Relaxed structures: R-3m B6As(01-12) on I-42d CuAlS2(101)

2 cells of B6As(01-12) on 2 of CuAlS2(101), with [01-1-1] along [010]; the film is strained by −0.6% and −4.5% in the plane and +1.2% along its normal. The learned potential PET-MAD placed the film on the substrate, for up to three pairs of terminations. DFT then relaxed up to 6 Å on each side of the interface, with the rest of the substrate held and the rest of the film rigid, and the same atoms of each slab alone.

The interface (16 Al, 20 As, 120 B, 16 Cu and 32 S atoms), relaxed in r2SCAN+rVV10:
204
Lattice="5.2772 0 0 0 11.7037 0 0 0 51.2" pbc="T T F"
S 3.625 3.98 6.757
S 0.986 9.832 6.757
Cu 5.18 2.683 7.367
Cu 2.542 8.535 7.367
Cu 4.951 5.254 7.995
Cu 2.312 11.106 7.995
S 1.429 1.525 8.296
S 4.068 7.377 8.296
Al 2.724 3.387 8.7
Al 0.085 9.239 8.7
S 1.389 5.112 9.413
S 4.028 10.964 9.413
Al 5.268 1.062 9.995
Al 2.629 6.914 9.995
S 3.947 2.801 10.552
S 1.308 8.653 10.552
Cu 5.276 4.571 11.156
Cu 2.637 10.423 11.156
S 1.284 0.474 11.751
S 3.923 6.326 11.751
Cu 2.639 2.234 12.34
Cu 0 8.086 12.34
S 1.319 4.01 12.96
S 3.958 9.862 12.96
Al 2.639 5.755 13.518
Al 0 11.607 13.518
S 3.993 1.663 14.106
S 1.354 7.515 14.106
Al 0 3.424 14.695
Al 2.639 9.276 14.695
S 3.958 5.169 15.253
S 1.319 11.02 15.253
Cu 2.639 1.093 15.873
Cu 0 6.945 15.873
S 1.284 2.853 16.462
S 3.923 8.705 16.462
Cu 2.639 4.614 17.05
Cu 0 10.466 17.05
S 3.958 0.538 17.67
S 1.319 6.39 17.67
Al 0 2.283 18.228
Al 2.639 8.134 18.228
S 3.993 4.043 18.817
S 1.354 9.895 18.817
Al 5.268 5.812 19.387
Al 2.635 11.657 19.375
S 1.288 1.655 19.996
S 4.016 7.595 19.968
Cu 2.539 3.486 20.508
Cu 0.098 9.339 20.727
S 3.888 11.095 21.111
S 1.278 5.285 21.157
Cu 2.435 7.187 21.478
Cu 0.071 1.034 21.892
S 4.018 2.87 22.14
S 1.43 8.776 22.614
Al 5.155 4.698 22.838
Al 2.549 10.689 22.941
S 1.471 0.793 23.88
Al 2.939 2.509 24.024
S 3.884 5.949 24.092
S 4.364 10.61 24.08
S 1.218 3.831 24.396
Al 1.57 8.425 24.943
B 1.056 0.29 25.806
B 4.76 5.691 25.764
B 4.803 11.17 25.772
B 1.002 4.852 25.923
B 1.008 6.61 25.975
B 1.065 10.259 26.008
As 3.889 2.602 26.23
As 3.688 8.455 26.342
B 4.877 0.958 26.696
B 4.824 4.251 26.788
B 4.8 6.95 26.907
B 4.839 9.935 26.935
B 2.089 5.609 27.131
B 2.133 11.294 27.104
B 3.822 5.568 27.343
B 3.868 11.341 27.308
B 1.145 1 27.465
B 1.094 4.209 27.549
B 1.065 6.917 27.686
B 1.104 10.001 27.709
As 2.167 2.607 27.927
As 2.153 8.447 28.134
B 4.948 0.625 28.488
B 4.912 4.609 28.541
B 1.123 5.522 28.649
B 4.906 6.451 28.595
B 4.937 10.476 28.589
B 1.155 11.416 28.624
B 4.547 1.699 29.832
B 3.047 2.61 29.768
B 3.071 8.464 29.829
B 4.537 3.528 29.851
B 4.546 7.539 29.885
B 4.549 9.397 29.887
As 2.067 5.536 30.391
As 2.071 11.398 30.386
B 3.094 1.278 30.836
B 3.095 3.948 30.836
B 3.094 7.13 30.836
B 3.095 9.8 30.836
B 0.36 2.611 31.085
B 0.36 8.463 31.085
B 2.091 2.613 31.334
B 2.091 8.465 31.334
B 4.63 1.278 31.583
B 4.635 3.945 31.584
B 4.63 7.13 31.583
B 4.635 9.797 31.584
As 0.379 5.539 32.039
As 0.379 11.391 32.039
B 3.177 1.694 32.561
B 4.673 2.611 32.628
B 3.178 3.53 32.563
B 3.177 7.546 32.561
B 4.673 8.463 32.628
B 3.178 9.382 32.563
B 1.293 5.54 33.797
B 1.293 11.392 33.797
B 2.789 0.605 33.863
B 2.786 4.621 33.864
B 2.789 6.457 33.863
B 2.786 10.473 33.864
As 0.307 2.613 34.387
As 0.307 8.465 34.387
B 1.333 1.022 34.842
B 1.333 4.204 34.841
B 1.333 6.874 34.842
B 1.333 10.056 34.841
B 3.875 5.537 35.09
B 3.875 11.389 35.09
B 0.329 5.539 35.34
B 0.329 11.391 35.34
B 2.873 1.019 35.589
B 2.869 4.204 35.589
B 2.873 6.871 35.589
B 2.869 10.056 35.589
As 3.895 2.613 36.044
As 3.895 8.465 36.044
B 1.416 0.604 36.568
B 1.416 4.62 36.566
B 2.911 5.537 36.634
B 1.416 6.456 36.568
B 1.416 10.472 36.566
B 2.911 11.389 36.634
B 4.808 2.614 37.803
B 4.808 8.466 37.803
B 1.024 1.695 37.869
B 1.027 3.531 37.868
B 1.024 7.547 37.869
B 1.027 9.383 37.868
As 3.823 5.539 38.393
As 3.823 11.391 38.393
B 4.848 1.278 38.847
B 4.849 3.948 38.848
B 4.848 7.13 38.847
B 4.849 9.8 38.848
B 2.113 2.611 39.096
B 2.113 8.463 39.096
B 3.844 2.613 39.346
B 3.844 8.465 39.346
B 1.107 1.278 39.595
B 1.111 3.945 39.595
B 1.107 7.13 39.595
B 1.111 9.797 39.595
As 2.141 5.538 40.047
As 2.141 11.39 40.047
B 4.935 1.688 40.562
B 1.134 2.612 40.632
B 4.935 3.537 40.562
B 4.935 7.54 40.562
B 1.134 8.464 40.632
B 4.935 9.389 40.562
B 3.085 5.539 41.797
B 3.085 11.391 41.797
B 4.57 0.614 41.877
B 4.569 4.611 41.88
B 4.57 6.466 41.877
B 4.569 10.463 41.88
As 1.985 2.615 42.414
As 1.985 8.467 42.414
B 3.112 1.087 42.79
B 3.112 4.142 42.792
B 3.112 6.939 42.79
B 3.112 9.994 42.792
B 0.385 5.54 43.103
B 0.385 11.392 43.103
B 2.093 5.541 43.293
B 2.093 11.393 43.293
B 4.681 1.123 43.604
B 4.684 4.104 43.608
B 4.681 6.975 43.604
B 4.684 9.956 43.608
As 0.533 2.611 44.33
As 0.533 8.463 44.33
B 3.232 0.499 44.373
B 3.235 4.736 44.374
B 3.232 6.351 44.373
B 3.235 10.588 44.374
B 4.622 5.543 44.478
B 4.622 11.394 44.478

The strained slab of R-3m B6As(01-12) alone (20 As and 120 B atoms), relaxed in r2SCAN+rVV10:
140
Lattice="5.2772 0 0 0 11.7037 0 0 0 32" pbc="T T F"
B 4.9 5.538 6.714
B 4.9 11.39 6.714
B 0.991 0.481 6.844
B 0.991 4.743 6.845
B 0.991 6.333 6.845
B 0.991 10.595 6.845
As 3.657 2.612 6.904
As 3.657 8.464 6.904
B 4.814 1.121 7.588
B 4.815 4.103 7.588
B 4.814 6.973 7.588
B 4.815 9.955 7.588
B 2.121 5.538 7.952
B 2.121 11.39 7.952
B 3.836 5.538 8.104
B 3.836 11.389 8.104
B 1.107 1.084 8.427
B 1.107 4.14 8.427
B 1.107 6.936 8.428
B 1.107 9.992 8.427
As 2.224 2.612 8.804
As 2.224 8.464 8.804
B 4.923 0.612 9.329
B 4.924 4.612 9.329
B 4.923 6.464 9.329
B 4.924 10.464 9.329
B 1.123 5.538 9.435
B 1.123 11.39 9.435
B 3.065 2.613 10.582
B 3.065 8.465 10.582
B 4.546 1.691 10.65
B 4.547 3.534 10.651
B 4.546 7.542 10.65
B 4.547 9.386 10.651
As 2.069 5.539 11.177
As 2.069 11.39 11.177
B 3.098 1.278 11.62
B 3.099 3.948 11.621
B 3.098 7.13 11.62
B 3.099 9.8 11.621
B 0.364 2.611 11.869
B 0.364 8.462 11.869
B 2.095 2.613 12.119
B 2.095 8.465 12.119
B 4.634 1.278 12.368
B 4.639 3.945 12.368
B 4.634 7.129 12.368
B 4.639 9.797 12.368
As 0.383 5.538 12.823
As 0.383 11.39 12.823
B 3.181 1.694 13.345
B 3.182 3.53 13.347
B 3.181 7.545 13.345
B 3.182 9.382 13.347
B 4.676 2.611 13.413
B 4.676 8.463 13.413
B 2.793 0.605 14.647
B 2.79 4.621 14.648
B 1.297 5.54 14.582
B 2.793 6.456 14.647
B 2.79 10.473 14.648
B 1.297 11.391 14.582
As 0.311 2.613 15.172
As 0.311 8.465 15.172
B 1.337 1.022 15.627
B 1.337 4.204 15.626
B 1.337 6.874 15.627
B 1.337 10.056 15.626
B 3.879 5.537 15.875
B 3.879 11.388 15.875
B 0.333 5.539 16.125
B 0.333 11.391 16.125
B 2.877 1.019 16.374
B 2.873 4.203 16.374
B 2.877 6.871 16.374
B 2.873 10.055 16.374
As 3.899 2.613 16.829
As 3.899 8.464 16.829
B 1.42 0.604 17.353
B 1.42 4.62 17.351
B 2.915 5.537 17.418
B 1.42 6.456 17.353
B 1.42 10.471 17.351
B 2.915 11.389 17.418
B 4.812 2.614 18.587
B 4.812 8.466 18.587
B 1.028 1.695 18.654
B 1.031 3.53 18.653
B 1.028 7.547 18.654
B 1.031 9.382 18.653
As 3.827 5.539 19.177
As 3.827 11.39 19.177
B 4.852 1.278 19.631
B 4.853 3.948 19.632
B 4.852 7.13 19.631
B 4.853 9.8 19.632
B 2.117 2.611 19.88
B 2.117 8.462 19.88
B 3.848 2.613 20.13
B 3.848 8.465 20.13
B 1.111 1.278 20.379
B 1.115 3.945 20.379
B 1.111 7.129 20.379
B 1.115 9.797 20.379
As 2.145 5.538 20.831
As 2.145 11.389 20.831
B 4.939 1.688 21.346
B 4.939 3.537 21.347
B 4.939 7.54 21.346
B 4.939 9.389 21.347
B 1.138 2.611 21.417
B 1.138 8.463 21.417
B 3.089 5.539 22.582
B 3.089 11.39 22.582
B 4.574 0.614 22.661
B 4.573 4.611 22.664
B 4.574 6.465 22.661
B 4.573 10.462 22.664
As 1.989 2.615 23.199
As 1.989 8.467 23.199
B 3.116 1.087 23.575
B 3.116 4.142 23.577
B 3.116 6.938 23.575
B 3.116 9.993 23.577
B 0.389 5.539 23.887
B 0.389 11.391 23.887
B 2.096 5.541 24.078
B 2.096 11.393 24.078
B 4.685 1.122 24.389
B 4.688 4.104 24.392
B 4.685 6.974 24.389
B 4.688 9.955 24.392
As 0.537 2.611 25.114
As 0.537 8.462 25.114
B 3.236 0.499 25.157
B 3.239 4.736 25.158
B 3.236 6.351 25.157
B 3.239 10.588 25.158
B 4.626 5.542 25.262
B 4.626 11.394 25.262

The interface (16 Al, 20 As, 120 B, 16 Cu and 32 S atoms), relaxed in r2SCAN+rVV10:
204
Lattice="5.2772 0 0 0 11.7037 0 0 0 51.2" pbc="T T F"
S 1.328 1.626 6.725
S 3.966 7.478 6.725
S 1.307 5.178 7.657
S 3.946 11.03 7.657
Al 2.225 3.203 7.883
Al 4.864 9.055 7.883
Al 0.011 0.973 8.363
Al 2.65 6.825 8.363
S 4.05 2.791 9.066
S 1.412 8.643 9.066
Cu 0.157 4.574 9.525
Cu 2.795 10.426 9.525
S 1.29 0.417 10.179
S 3.929 6.269 10.179
Cu 2.597 2.208 10.729
Cu 5.235 8.059 10.729
S 1.332 4.004 11.406
S 3.97 9.855 11.406
Al 2.639 5.755 11.953
Al 0 11.607 11.953
S 3.993 1.663 12.542
S 1.354 7.515 12.542
Al 0 3.424 13.131
Al 2.639 9.276 13.131
S 3.958 5.169 13.689
S 1.319 11.02 13.689
Cu 2.639 1.093 14.309
Cu 0 6.945 14.309
S 1.284 2.853 14.897
S 3.923 8.705 14.897
Cu 2.639 4.614 15.486
Cu 0 10.466 15.486
S 3.958 0.538 16.106
S 1.319 6.39 16.106
Al 0 2.283 16.664
Al 2.639 8.134 16.664
S 3.993 4.043 17.252
S 1.354 9.895 17.252
Al 0 5.803 17.841
Al 2.639 11.655 17.841
S 1.319 1.696 18.399
S 3.958 7.548 18.399
Cu 2.639 3.472 19.019
Cu 0 9.324 19.019
S 1.285 5.245 19.563
S 3.923 11.09 19.632
Cu 2.622 7.009 20.188
Cu 0.119 1.064 20.275
S 3.999 2.84 20.728
S 1.308 8.77 20.845
Al 5.146 4.723 21.238
Al 2.654 10.495 21.409
S 3.859 6.39 21.997
S 1.396 0.544 22.137
Al 2.668 2.417 22.485
Al 5.249 8.063 22.556
S 1.333 4.172 22.812
S 4.074 9.977 23.124
Cu 5.184 0.043 24.088
Cu 0.613 2.455 24.1
S 1.23 7.314 24.236
S 3.716 3.133 24.38
Cu 2.731 5.344 24.519
Cu 2.724 9.092 24.663
B 0.195 1.284 25.8
B 0.146 7.205 25.811
B 4.052 0.468 26.002
B 3.967 2.174 25.982
B 3.9 6.348 25.996
B 3.901 8.031 26.011
As 1.253 4.312 26.281
As 1.262 10.08 26.261
B 0.191 2.7 26.822
B 0.105 5.806 26.839
B 0.111 8.573 26.855
B 0.191 11.633 26.882
B 2.883 1.303 27.133
B 2.849 7.177 27.213
B 1.163 1.306 27.34
B 1.105 7.184 27.359
B 3.891 2.695 27.618
B 3.901 11.632 27.629
B 3.86 5.816 27.659
B 3.86 8.535 27.673
As 2.807 4.246 28.067
As 2.8 10.097 28.072
B 0.068 0.387 28.591
B 3.858 1.315 28.645
B 0.073 2.24 28.552
B 0.039 6.255 28.579
B 0.037 8.097 28.584
B 3.833 7.172 28.701
B 1.924 4.245 29.83
B 1.921 10.101 29.832
B 0.437 3.325 29.888
B 0.435 5.167 29.89
B 0.434 9.178 29.895
B 0.434 11.019 29.903
As 2.914 1.319 30.409
As 2.906 7.171 30.437
B 1.884 2.911 30.866
B 1.883 5.581 30.867
B 1.884 8.762 30.866
B 1.883 11.432 30.867
B 4.618 4.243 31.115
B 4.618 10.095 31.115
B 2.887 4.245 31.365
B 2.887 10.097 31.365
B 0.348 2.91 31.614
B 0.343 5.577 31.614
B 0.348 8.762 31.614
B 0.343 11.429 31.614
As 4.599 1.319 32.069
As 4.599 7.171 32.069
B 1.8 3.326 32.591
B 1.8 5.162 32.593
B 1.8 9.178 32.591
B 1.8 11.014 32.593
B 0.305 4.244 32.659
B 0.305 10.095 32.659
B 3.685 1.32 33.828
B 3.685 7.172 33.828
B 2.192 0.402 33.894
B 2.189 2.237 33.894
B 2.192 6.253 33.894
B 2.189 8.089 33.894
As 4.671 4.245 34.418
As 4.671 10.097 34.418
B 3.645 2.655 34.873
B 3.645 5.837 34.872
B 3.645 8.507 34.873
B 3.645 11.688 34.872
B 1.103 1.317 35.121
B 1.103 7.169 35.121
B 4.649 1.319 35.371
B 4.649 7.171 35.371
B 2.105 2.651 35.62
B 2.109 5.836 35.62
B 2.105 8.503 35.62
B 2.109 11.688 35.62
As 1.083 4.245 36.075
As 1.083 10.097 36.075
B 3.562 0.4 36.597
B 3.562 2.237 36.599
B 3.562 6.252 36.597
B 3.562 8.088 36.599
B 2.067 1.318 36.664
B 2.067 7.17 36.664
B 0.17 4.246 37.833
B 0.17 10.098 37.833
B 3.953 3.327 37.9
B 3.951 5.163 37.899
B 3.953 9.179 37.9
B 3.951 11.015 37.899
As 1.155 1.319 38.423
As 1.155 7.171 38.423
B 0.13 2.911 38.877
B 0.129 5.581 38.878
B 0.13 8.762 38.877
B 0.129 11.432 38.878
B 2.865 4.243 39.127
B 2.865 10.095 39.127
B 1.133 4.245 39.376
B 1.133 10.097 39.376
B 3.871 2.91 39.625
B 3.867 5.577 39.626
B 3.871 8.762 39.625
B 3.867 11.429 39.626
As 2.837 1.318 40.077
As 2.837 7.17 40.077
B 0.043 3.321 40.592
B 0.043 5.17 40.593
B 0.043 9.172 40.592
B 0.043 11.021 40.593
B 3.844 4.244 40.663
B 3.844 10.096 40.663
B 1.893 1.319 41.828
B 1.893 7.171 41.828
B 0.409 0.391 41.91
B 0.408 2.246 41.907
B 0.409 6.243 41.91
B 0.408 8.098 41.907
As 2.993 4.247 42.445
As 2.993 10.099 42.445
B 1.866 2.719 42.821
B 1.866 5.774 42.823
B 1.866 8.571 42.821
B 1.866 11.626 42.823
B 4.593 1.32 43.133
B 4.593 7.172 43.133
B 2.885 1.321 43.324
B 2.885 7.173 43.324
B 0.297 2.755 43.635
B 0.294 5.736 43.639
B 0.297 8.607 43.635
B 0.294 11.588 43.639
B 1.743 0.516 44.404
B 1.746 2.131 44.403
As 4.445 4.243 44.361
B 1.743 6.368 44.404
B 1.746 7.983 44.403
As 4.445 10.095 44.361
B 0.356 1.323 44.509
B 0.356 7.175 44.509
